Relaxed structures from a DFT study of TiCl4 adsorbed on bare tetragonal SrTiO3(001), TiO2-ended

They can include metastable forms and reference structures, such as a clean host or a free molecule. Learned potentials proposed many of the starting structures, and made any amorphous part.

A slab (Cl4O64Sr16Ti25), relaxed in r2SCAN+rVV10 with the first 40 atoms held:
109
Lattice="11.0046 0 0 0 11.0046 0 0 0 29" pbc="T T F"
O 1.368 1.44 5.019
O 4.113 1.425 5.011
O 6.871 1.44 5.019
O 9.615 1.425 5.011
O 1.376 4.192 5.007
O 4.133 4.176 5
O 6.878 4.192 5.007
O 9.636 4.176 5
O 1.368 6.943 5.019
O 4.113 6.928 5.011
O 6.871 6.943 5.019
O 9.615 6.928 5.011
O 1.376 9.694 5.007
O 4.133 9.679 5
O 6.878 9.694 5.007
O 9.636 9.679 5
Ti 2.747 2.672 5.094
Ti 8.249 2.672 5.094
Ti 5.495 5.42 5.092
Ti 10.997 5.42 5.092
Ti 2.747 8.175 5.094
Ti 8.249 8.175 5.094
Ti 5.495 10.922 5.092
Ti 10.997 10.922 5.092
Sr -0.001 2.709 6.84
Sr 5.502 2.709 6.84
Sr 2.739 5.46 6.839
Sr 8.241 5.46 6.839
Sr -0.001 8.211 6.84
Sr 5.502 8.211 6.84
Sr 2.739 10.963 6.839
Sr 8.241 10.963 6.839
O 5.492 0.015 6.94
O 10.994 0.015 6.94
O 2.755 2.787 6.94
O 8.258 2.787 6.94
O 5.492 5.518 6.94
O 10.994 5.518 6.94
O 2.755 8.29 6.94
O 8.258 8.29 6.94
O 1.436 1.337 8.835
O 1.423 6.819 8.843
O 6.945 6.841 8.831
O 6.949 1.338 8.852
O 4.195 1.466 8.853
O 9.69 1.457 8.877
Ti 8.234 2.692 8.866
O 6.825 4.087 8.891
O 9.578 4.204 8.913
Ti 5.456 5.467 8.866
Ti 10.997 5.457 8.868
O 4.201 6.938 8.861
O 9.687 6.963 8.863
Ti 2.719 8.214 8.935
Ti 8.235 8.189 8.874
O 1.319 9.584 8.915
O 4.081 9.699 8.937
Ti 2.732 2.674 8.963
O 1.316 4.094 8.951
O 4.074 4.207 8.964
O 6.83 9.598 8.977
O 9.576 9.707 8.998
Ti 5.467 10.97 8.954
Ti 10.989 10.975 8.956
O 8.249 2.735 10.825
Sr 5.519 2.753 10.805
Sr 8.219 5.423 10.831
O 5.589 5.569 10.83
O 2.741 8.142 10.803
O 0.096 0.143 10.875
O 5.47 0.178 10.872
O 2.74 2.629 10.894
Sr 10.94 2.74 10.859
Sr 2.713 5.542 10.871
O 10.974 5.585 10.85
O 8.232 8.115 10.866
Sr 0.001 8.234 10.865
Sr 5.424 8.219 10.85
Sr 2.725 10.956 10.884
Sr 8.209 10.999 10.876
O 4.173 9.637 12.479
O 4.238 4.027 12.615
O 1.351 9.601 12.564
O 6.872 1.378 12.726
O 9.713 1.384 12.713
Ti 8.131 2.716 12.679
O 1.329 4.082 12.698
O 6.935 4.102 12.734
O 9.654 4.161 12.723
Ti 10.893 5.485 12.678
Ti 5.474 5.555 12.662
O 4.175 6.797 12.739
Ti 8.221 8.09 12.676
O 9.573 9.621 12.68
O 1.418 6.861 12.786
Ti 2.596 8.263 12.821
O 6.909 9.558 12.766
Ti 5.588 10.763 12.83
Ti 10.791 10.879 12.83
Ti 2.749 3.01 12.872
O 6.915 6.826 12.853
O 9.665 6.909 12.851
O 2.61 1.157 13.129
O 4.84 0.338 14.47
Ti 3.148 0.49 14.876
Cl 0.457 0.23 15.046
Cl 2.922 8.936 15.076
Cl 3.031 2.973 15.246
Cl 3.15 0.445 17.12

A slab (Cl4O64Sr16Ti25), relaxed in r2SCAN+rVV10 with the first 40 atoms held:
109
Lattice="11.0046 0 0 0 11.0046 0 0 0 29" pbc="T T F"
O 1.368 1.44 5.019
O 4.113 1.425 5.011
O 6.871 1.44 5.019
O 9.615 1.425 5.011
O 1.376 4.192 5.007
O 4.133 4.176 5
O 6.878 4.192 5.007
O 9.636 4.176 5
O 1.368 6.943 5.019
O 4.113 6.928 5.011
O 6.871 6.943 5.019
O 9.615 6.928 5.011
O 1.376 9.694 5.007
O 4.133 9.679 5
O 6.878 9.694 5.007
O 9.636 9.679 5
Ti 2.747 2.672 5.094
Ti 8.249 2.672 5.094
Ti 5.495 5.42 5.092
Ti 10.997 5.42 5.092
Ti 2.747 8.175 5.094
Ti 8.249 8.175 5.094
Ti 5.495 10.922 5.092
Ti 10.997 10.922 5.092
Sr -0.001 2.709 6.84
Sr 5.502 2.709 6.84
Sr 2.739 5.46 6.839
Sr 8.241 5.46 6.839
Sr -0.001 8.211 6.84
Sr 5.502 8.211 6.84
Sr 2.739 10.963 6.839
Sr 8.241 10.963 6.839
O 5.492 0.015 6.94
O 10.994 0.015 6.94
O 2.755 2.787 6.94
O 8.258 2.787 6.94
O 5.492 5.518 6.94
O 10.994 5.518 6.94
O 2.755 8.29 6.94
O 8.258 8.29 6.94
O 4.234 1.508 8.82
O 9.731 7.009 8.822
O 1.466 1.307 8.896
O 6.979 1.312 8.895
O 9.728 1.498 8.87
Ti 2.764 2.661 8.948
Ti 8.243 2.675 8.888
O 6.785 4.063 8.919
O 4.029 4.257 8.915
O 9.537 4.254 8.886
Ti 5.472 5.434 8.889
Ti 10.978 5.436 8.886
O 1.469 6.813 8.873
O 6.973 6.819 8.863
O 4.221 7.003 8.871
Ti 2.744 8.187 8.887
Ti 8.258 8.173 8.882
O 1.28 9.564 8.914
O 4.023 9.749 8.919
O 9.53 9.753 8.9
Ti 10.985 10.943 8.889
O 1.286 4.069 8.99
O 6.783 9.576 8.998
Ti 5.462 10.949 8.954
O 10.978 0.023 10.848
O 8.314 2.759 10.836
O 5.518 5.572 10.836
O 10.913 5.623 10.837
O 2.756 8.217 10.848
O 8.352 8.153 10.842
O 5.38 0.151 10.882
O 2.888 2.629 10.879
Sr 5.481 2.728 10.927
Sr 10.957 2.709 10.907
Sr 8.193 5.438 10.884
Sr 2.729 5.493 10.889
Sr 5.468 8.196 10.906
Sr 10.999 8.254 10.901
Sr 8.239 10.985 10.886
Sr 2.72 10.97 10.951
O 1.364 4.154 12.571
O 6.918 9.608 12.572
O 1.431 1.401 12.716
O 6.909 1.392 12.672
Ti 8.153 2.724 12.691
O 4.167 4.129 12.664
O 6.921 4.128 12.714
Ti 5.4 5.478 12.693
Ti 10.893 5.503 12.669
Ti 8.258 8.131 12.672
Ti 2.654 8.224 12.701
O 1.418 9.626 12.743
O 4.177 9.652 12.705
Ti 10.899 10.99 12.702
O 9.675 1.388 12.798
Ti 2.554 2.83 12.799
O 9.672 4.166 12.766
O 1.42 6.874 12.778
O 4.178 6.876 12.796
O 6.94 6.894 12.784
O 9.652 9.651 12.764
Ti 5.588 10.796 12.799
O 9.68 6.917 12.874
O 4.179 1.402 13.398
Ti 4.25 1.481 15.152
Cl 2.553 3.175 15.233
Cl 5.933 10.778 15.233
Cl 5.751 2.973 15.92
Cl 2.823 0.062 16.143

A slab (Cl4O64Sr16Ti25), relaxed in r2SCAN+rVV10 with the first 40 atoms held:
109
Lattice="11.0046 0 0 0 11.0046 0 0 0 29" pbc="T T F"
O 1.368 1.44 5.019
O 4.113 1.425 5.011
O 6.871 1.44 5.019
O 9.615 1.425 5.011
O 1.376 4.192 5.007
O 4.133 4.176 5
O 6.878 4.192 5.007
O 9.636 4.176 5
O 1.368 6.943 5.019
O 4.113 6.928 5.011
O 6.871 6.943 5.019
O 9.615 6.928 5.011
O 1.376 9.694 5.007
O 4.133 9.679 5
O 6.878 9.694 5.007
O 9.636 9.679 5
Ti 2.747 2.672 5.094
Ti 8.249 2.672 5.094
Ti 5.495 5.42 5.092
Ti 10.997 5.42 5.092
Ti 2.747 8.175 5.094
Ti 8.249 8.175 5.094
Ti 5.495 10.922 5.092
Ti 10.997 10.922 5.092
Sr -0.001 2.709 6.84
Sr 5.502 2.709 6.84
Sr 2.739 5.46 6.839
Sr 8.241 5.46 6.839
Sr -0.001 8.211 6.84
Sr 5.502 8.211 6.84
Sr 2.739 10.963 6.839
Sr 8.241 10.963 6.839
O 5.492 0.015 6.94
O 10.994 0.015 6.94
O 2.755 2.787 6.94
O 8.258 2.787 6.94
O 5.492 5.518 6.94
O 10.994 5.518 6.94
O 2.755 8.29 6.94
O 8.258 8.29 6.94
O 1.439 1.327 8.877
O 6.97 1.322 8.889
O 4.202 1.475 8.9
O 9.701 1.5 8.904
Ti 8.253 2.693 8.867
O 1.271 4.076 8.905
O 6.783 4.064 8.909
O 4.041 4.248 8.909
O 9.525 4.252 8.893
Ti 5.482 5.45 8.867
Ti 10.998 5.448 8.866
O 1.45 6.8 8.892
O 6.972 6.807 8.873
O 4.224 6.971 8.907
O 9.717 6.998 8.911
Ti 8.251 8.205 8.866
O 1.29 9.568 8.9
O 6.806 9.555 8.909
O 4.054 9.716 8.89
O 9.521 9.734 8.913
Ti 2.748 2.703 8.952
Ti 2.751 8.192 8.951
Ti 5.499 10.947 8.951
Ti 10.985 10.95 8.951
Sr 2.739 10.984 10.689
O 5.518 0.008 10.845
O 10.985 0.012 10.845
O 2.741 2.774 10.842
Sr 8.243 5.486 10.811
O 2.745 8.24 10.846
Sr 0.059 2.671 10.922
Sr 5.441 2.677 10.915
O 8.251 2.786 10.857
Sr 2.741 5.487 10.885
O 5.537 5.528 10.861
O 10.968 5.513 10.861
O 8.234 8.219 10.866
Sr 0.048 8.289 10.915
Sr 5.437 8.296 10.924
Sr 8.243 10.982 10.884
O 3.96 1.222 12.745
O 6.856 1.406 12.745
O 9.625 1.389 12.745
Ti 8.249 2.799 12.664
O 1.357 4.123 12.744
O 4.151 4.11 12.734
Ti 5.559 5.491 12.668
Ti 10.934 5.492 12.667
O 1.341 6.895 12.748
O 4.13 6.881 12.75
Ti 8.242 8.174 12.673
O 9.642 9.602 12.742
O 1.528 9.795 12.743
O 3.971 9.786 12.746
O 1.524 1.232 12.752
O 6.886 4.143 12.775
O 9.627 4.124 12.78
O 6.866 6.885 12.802
O 9.609 6.865 12.785
O 6.867 9.62 12.751
Ti 2.745 2.911 12.904
Ti 2.743 8.082 12.901
Ti 5.661 10.998 12.902
Ti 10.833 10.993 12.9
Ti 2.746 0.003 13.677
Cl 0.39 0.008 15.163
Cl 5.098 0.009 15.165
Cl 2.75 2.38 15.168
Cl 2.743 8.655 15.161
